Relaxed structures: Pm-3m FeNi3(100) on P42/nmc ZrO2(100)

3 cells of FeNi3(100) on 2 of ZrO2(100), with [010] along [010]; the film is strained by +2.6% and −1.1% in the plane and −0.9% along its normal. The learned potential PET-MAD placed the film on the substrate, for up to three pairs of terminations. DFT then relaxed up to 6 Å on each side of the interface, with the rest of the substrate held and the rest of the film rigid, and the same atoms of each slab alone.

The interface (12 Fe, 36 Ni, 44 O and 22 Zr atoms), relaxed in r2SCAN+rVV10:
114
Lattice="3.5958 0 0 0 10.4024 0 0 0 46.08" pbc="T T F"
O 1.797 0.977 6.801
O 1.797 6.178 6.801
O 1.797 3.429 6.856
O 1.797 8.63 6.856
Zr 0 2.107 7.14
Zr 0 7.309 7.14
Zr 1.799 4.759 8.406
Zr 1.799 9.96 8.406
O 0.001 0.749 8.66
O 3.594 3.389 8.693
O 0.001 5.95 8.66
O 3.594 8.59 8.693
O 1.795 4.185 10.469
O 1.795 9.386 10.469
O 1.799 1.598 10.624
Zr 0.003 2.546 10.627
O 1.799 6.799 10.624
Zr 0.003 7.747 10.627
Zr 1.798 0 12.312
O 0 1.041 12.312
O 0 3.642 12.312
Zr 1.798 5.201 12.312
O 0 6.242 12.312
O 0 8.843 12.312
O 1.798 1.56 14.109
Zr 0 2.601 14.109
O 1.798 4.16 14.109
O 1.798 6.761 14.109
Zr 0 7.802 14.109
O 1.798 9.361 14.109
Zr 1.798 0 15.907
O 0 1.041 15.907
O 0 3.642 15.907
Zr 1.798 5.201 15.907
O 0 6.242 15.907
O 0 8.843 15.907
O 1.798 1.56 17.705
Zr 0 2.601 17.705
O 1.798 4.16 17.705
O 1.798 6.761 17.705
Zr 0 7.802 17.705
O 1.798 9.361 17.705
Zr 1.798 0 19.503
O 0 1.041 19.503
O 0 3.642 19.503
Zr 1.798 5.201 19.503
O 0 6.242 19.503
O 0 8.843 19.503
Zr 0 2.555 21.232
O 1.798 1.563 21.283
O 1.798 4.147 21.267
O 1.798 6.781 21.256
Zr 3.595 7.789 21.267
O 1.798 9.389 21.353
O 0 3.609 23.046
O 0 6.174 23.038
Zr 1.798 5.04 23.144
O 0 8.803 23.128
O 0 0.955 23.193
Zr 1.798 10.215 23.323
Zr 3.595 7.505 24.735
Zr 0 2.48 24.757
O 1.798 6.39 24.84
O 1.798 3.876 24.869
O 1.798 1.324 25.023
O 1.798 8.925 25.006
Fe 1.797 5.033 26.633
Fe 1.798 8.652 27.005
Fe 1.798 1.555 27.061
Ni 0 3.318 27.26
Ni 0 6.862 27.262
Ni 0 10.3 27.302
Ni 1.798 3.372 28.832
Ni 0.001 5.093 28.809
Ni 1.798 6.812 28.815
Ni 0 1.623 28.891
Ni 0 8.564 28.884
Ni 1.798 10.289 28.904
Fe 1.798 5.095 30.549
Fe 1.798 1.647 30.584
Ni 0 3.374 30.593
Ni 0 6.811 30.589
Fe 1.798 8.531 30.579
Ni 0 10.293 30.617
Ni 0.001 1.623 32.326
Ni 1.798 3.357 32.326
Ni 0.001 5.091 32.326
Ni 1.798 6.824 32.326
Ni 0.001 8.558 32.326
Ni 1.798 10.292 32.326
Fe 1.798 1.623 34.063
Ni 0.001 3.357 34.063
Fe 1.798 5.091 34.063
Ni 0.001 6.824 34.063
Fe 1.798 8.558 34.063
Ni 0.001 10.292 34.063
Ni 0.001 1.623 35.801
Ni 1.798 3.357 35.801
Ni 0.001 5.091 35.801
Ni 1.798 6.824 35.801
Ni 0.001 8.558 35.801
Ni 1.798 10.292 35.801
Fe 1.798 1.623 37.538
Ni 0.001 3.357 37.538
Fe 1.798 5.091 37.538
Ni 0.001 6.824 37.538
Fe 1.798 8.558 37.538
Ni 0.001 10.292 37.538
Ni 0.001 1.623 39.276
Ni 1.798 3.357 39.276
Ni 0.001 5.091 39.276
Ni 1.798 6.824 39.276
Ni 0.001 8.558 39.276
Ni 1.798 10.292 39.276

The strained slab of Pm-3m FeNi3(100) alone (12 Fe and 36 Ni atoms), relaxed in r2SCAN+rVV10:
48
Lattice="3.5958 0 0 0 10.4024 0 0 0 25.6" pbc="T T F"
Fe 1.79 2.142 6.677
Fe 1.79 5.61 6.677
Fe 1.79 9.077 6.677
Ni 3.588 0.408 6.796
Ni 3.588 3.876 6.796
Ni 3.588 7.343 6.796
Ni 1.79 0.408 8.445
Ni 3.588 2.142 8.448
Ni 1.79 3.876 8.445
Ni 3.588 5.61 8.448
Ni 1.79 7.343 8.445
Ni 3.588 9.077 8.448
Ni 3.588 0.408 10.195
Fe 1.79 2.142 10.182
Ni 3.588 3.876 10.195
Fe 1.79 5.61 10.182
Ni 3.588 7.343 10.195
Fe 1.79 9.077 10.182
Ni 1.79 0.408 11.931
Ni 3.588 2.142 11.931
Ni 1.79 3.876 11.931
Ni 3.588 5.61 11.931
Ni 1.79 7.343 11.931
Ni 3.588 9.077 11.931
Ni 3.588 0.408 13.669
Fe 1.79 2.142 13.669
Ni 3.588 3.876 13.669
Fe 1.79 5.61 13.669
Ni 3.588 7.343 13.669
Fe 1.79 9.077 13.669
Ni 1.79 0.408 15.406
Ni 3.588 2.142 15.406
Ni 1.79 3.876 15.406
Ni 3.588 5.61 15.406
Ni 1.79 7.343 15.406
Ni 3.588 9.077 15.406
Ni 3.588 0.408 17.144
Fe 1.79 2.142 17.144
Ni 3.588 3.876 17.144
Fe 1.79 5.61 17.144
Ni 3.588 7.343 17.144
Fe 1.79 9.077 17.144
Ni 1.79 0.408 18.881
Ni 3.588 2.142 18.881
Ni 1.79 3.876 18.881
Ni 3.588 5.61 18.881
Ni 1.79 7.343 18.881
Ni 3.588 9.077 18.881

The interface (12 Fe, 36 Ni, 44 O and 22 Zr atoms), relaxed in r2SCAN+rVV10:
114
Lattice="3.5958 0 0 0 10.4024 0 0 0 46.08" pbc="T T F"
O 1.797 0.977 6.89
O 1.797 3.429 6.945
O 1.797 6.178 6.89
O 1.797 8.63 6.945
Zr 0 2.107 7.23
Zr 0 7.309 7.23
Zr 1.799 4.759 8.495
Zr 1.799 9.96 8.495
O 0.001 0.749 8.749
O 0.001 5.95 8.749
O 3.594 3.389 8.782
O 3.594 8.59 8.782
O 1.795 4.185 10.559
O 1.795 9.386 10.559
O 1.799 1.598 10.713
Zr 0.003 2.546 10.716
O 1.799 6.799 10.713
Zr 0.003 7.747 10.716
Zr 1.798 0 12.401
O 0 1.041 12.401
O 0 3.642 12.401
Zr 1.798 5.201 12.401
O 0 6.242 12.401
O 0 8.843 12.401
O 1.798 1.56 14.199
Zr 0 2.601 14.199
O 1.798 4.16 14.199
O 1.798 6.761 14.199
Zr 0 7.802 14.199
O 1.798 9.361 14.199
Zr 1.798 0 15.997
O 0 1.041 15.997
O 0 3.642 15.997
Zr 1.798 5.201 15.997
O 0 6.242 15.997
O 0 8.843 15.997
O 1.798 1.56 17.795
Zr 0 2.601 17.795
O 1.798 4.16 17.795
O 1.798 6.761 17.795
Zr 0 7.802 17.795
O 1.798 9.361 17.795
Zr 1.798 0 19.593
O 0 1.041 19.593
O 0 3.642 19.593
Zr 1.798 5.201 19.593
O 0 6.242 19.593
O 0 8.843 19.593
O 1.803 1.573 21.326
Zr 3.595 2.546 21.318
O 1.797 6.772 21.328
Zr 0.006 7.749 21.305
O 1.843 4.168 21.42
O 1.739 9.368 21.401
O 3.593 0.853 23.193
O 0.077 3.495 23.197
O 0.021 6.036 23.213
O 3.485 8.694 23.177
Zr 1.838 4.884 23.391
Zr 1.762 10.103 23.374
Zr 0.027 2.228 24.825
Zr 0.027 7.44 24.792
O 1.859 1.063 25.058
O 1.915 3.618 25.055
O 1.766 6.306 25.105
O 1.595 8.854 25.05
Ni 2.483 0.306 26.987
Ni 2.452 3.634 27.012
Ni 0.801 8.907 26.969
Ni 0.703 5.363 27.077
Ni 2.492 7.081 27.09
Ni 0.661 1.937 27.273
Fe 2.488 5.364 28.737
Ni 0.655 7.135 28.745
Fe 2.517 8.871 28.663
Ni 0.656 0.12 28.768
Fe 2.483 1.913 28.783
Ni 0.637 3.699 28.792
Ni 2.471 0.158 30.5
Ni 0.676 1.903 30.494
Ni 2.464 3.649 30.517
Ni 0.678 5.397 30.506
Ni 2.469 7.119 30.486
Ni 0.686 8.831 30.499
Ni 0.674 0.174 32.23
Fe 2.472 1.908 32.23
Ni 0.674 3.641 32.23
Fe 2.472 5.375 32.23
Ni 0.674 7.109 32.23
Fe 2.472 8.842 32.23
Ni 2.472 0.174 33.967
Ni 0.674 1.908 33.967
Ni 2.472 3.641 33.967
Ni 0.674 5.375 33.967
Ni 2.472 7.109 33.967
Ni 0.674 8.842 33.967
Ni 0.674 0.174 35.705
Fe 2.472 1.908 35.705
Ni 0.674 3.641 35.705
Fe 2.472 5.375 35.705
Ni 0.674 7.109 35.705
Fe 2.472 8.842 35.705
Ni 2.472 0.174 37.442
Ni 0.674 1.908 37.442
Ni 2.472 3.641 37.442
Ni 0.674 5.375 37.442
Ni 2.472 7.109 37.442
Ni 0.674 8.842 37.442
Ni 0.674 0.174 39.179
Fe 2.472 1.908 39.179
Ni 0.674 3.641 39.179
Fe 2.472 5.375 39.179
Ni 0.674 7.109 39.179
Fe 2.472 8.842 39.179

The strained slab of Pm-3m FeNi3(100) alone (12 Fe and 36 Ni atoms), relaxed in r2SCAN+rVV10:
48
Lattice="3.5958 0 0 0 10.4024 0 0 0 25.6" pbc="T T F"
Ni 2.471 0.1 6.781
Ni 0.673 1.833 6.774
Ni 2.471 3.567 6.781
Ni 0.673 5.301 6.774
Ni 2.471 7.034 6.781
Ni 0.673 8.768 6.774
Fe 2.471 1.833 8.412
Fe 2.471 5.301 8.412
Fe 2.471 8.768 8.412
Ni 0.673 0.1 8.454
Ni 0.673 3.567 8.454
Ni 0.673 7.034 8.454
Ni 2.471 0.1 10.194
Ni 0.673 1.833 10.193
Ni 2.471 3.567 10.194
Ni 0.673 5.301 10.193
Ni 2.471 7.035 10.194
Ni 0.673 8.768 10.193
Ni 0.673 0.1 11.931
Fe 2.471 1.833 11.931
Ni 0.673 3.567 11.931
Fe 2.471 5.301 11.931
Ni 0.673 7.035 11.931
Fe 2.471 8.768 11.931
Ni 2.471 0.1 13.669
Ni 0.673 1.833 13.669
Ni 2.471 3.567 13.669
Ni 0.673 5.301 13.669
Ni 2.471 7.035 13.669
Ni 0.673 8.768 13.669
Ni 0.673 0.1 15.406
Fe 2.471 1.833 15.406
Ni 0.673 3.567 15.406
Fe 2.471 5.301 15.406
Ni 0.673 7.035 15.406
Fe 2.471 8.768 15.406
Ni 2.471 0.1 17.144
Ni 0.673 1.833 17.144
Ni 2.471 3.567 17.144
Ni 0.673 5.301 17.144
Ni 2.471 7.035 17.144
Ni 0.673 8.768 17.144
Ni 0.673 0.1 18.881
Fe 2.471 1.833 18.881
Ni 0.673 3.567 18.881
Fe 2.471 5.301 18.881
Ni 0.673 7.035 18.881
Fe 2.471 8.768 18.881
